Relaxed structures: In0.875Ga0.125As/AlAs on In0.375Al0.625As(001)

Each layer is strained to the substrate's lattice, and an alloy is one quasirandom cell.

A superlattice of the two layers (Al24As48Ga3In21), relaxed in r2SCAN:
96
Lattice="8.235 0 0 0 8.235 0 0 0 35.2844" pbc="T T T"
In 0.003 0.002 0.791
In 4.114 0.003 0.798
In 0.002 4.113 0.798
Ga 4.114 4.114 0.794
As 2.156 4.106 2.286
As 6.077 4.113 2.269
As 2.055 0.013 2.381
As 6.179 0.005 2.365
In 6.159 2.084 3.919
In 2.074 6.154 3.91
In 6.159 6.152 3.901
In 2.076 2.084 3.955
As 8.213 2.069 5.523
As 4.121 6.175 5.506
As 8.229 6.164 5.48
As 4.139 2.06 5.55
In 4.145 4.138 7.111
In 8.206 4.137 7.105
In 4.142 8.214 7.113
In 8.205 8.213 7.108
As 2.058 4.117 8.643
As 2.065 0.002 8.667
As 6.175 4.215 8.745
As 6.161 8.134 8.768
In 2.085 2.075 10.239
In 6.156 2.071 10.239
In 2.08 6.162 10.237
Ga 6.158 6.158 10.242
As 8.139 6.175 11.682
As 0.003 2.054 11.779
As 4.213 6.085 11.773
As 4.121 2.153 11.87
Ga 4.141 4.14 13.306
In 8.219 4.142 13.313
In 4.138 8.211 13.316
In 8.215 8.206 13.317
As 2.161 4.145 14.774
As 6.08 4.125 14.815
As 2.059 8.216 14.877
As 6.176 8.231 14.92
In 2.08 2.089 16.408
In 2.08 6.152 16.449
In 6.157 2.089 16.451
In 6.156 6.15 16.463
As 0.012 2.081 18.024
As 0.005 6.157 18.042
As 4.106 2.066 18.065
As 4.114 6.171 18.085
Al 0.004 0.005 19.377
Al 4.114 0.005 19.414
Al 0.005 4.115 19.412
Al 4.114 4.115 19.427
As 2.05 0.002 20.782
As 6.186 0.004 20.775
As 2.055 4.117 20.799
As 6.181 4.115 20.791
Al 2.055 2.057 22.169
Al 6.18 2.057 22.165
Al 2.055 6.18 22.166
Al 6.18 6.18 22.16
As -0.001 2.058 23.547
As 4.119 2.057 23.541
As 4.119 6.178 23.539
As 8.234 6.178 23.544
Al 0 0 24.92
Al 4.118 0 24.919
Al 0 4.118 24.92
Al 4.118 4.118 24.919
As 2.058 0 26.293
As 6.177 0 26.294
As 2.057 4.118 26.297
As 6.178 4.118 26.298
Al 2.056 2.056 27.671
Al 6.179 2.055 27.672
Al 2.056 6.179 27.671
Al 6.179 6.179 27.672
As 4.118 2.055 29.039
As 4.118 6.179 29.039
As 0 2.049 29.055
As 0 6.185 29.054
Al 4.118 -0.001 30.417
Al -0.001 4.117 30.414
Al 4.118 4.117 30.404
Al -0.001 8.234 30.453
As 2.063 4.117 31.776
As 6.172 4.118 31.778
As 2.081 8.234 31.817
As 6.154 8.233 31.819
Al 2.079 2.077 33.172
Al 6.155 2.078 33.175
Al 2.079 6.156 33.173
Al 6.156 6.156 33.178
As 0.001 2.061 34.477
As 0.002 6.173 34.483
As 4.115 2.153 34.573
As 4.114 6.08 34.579
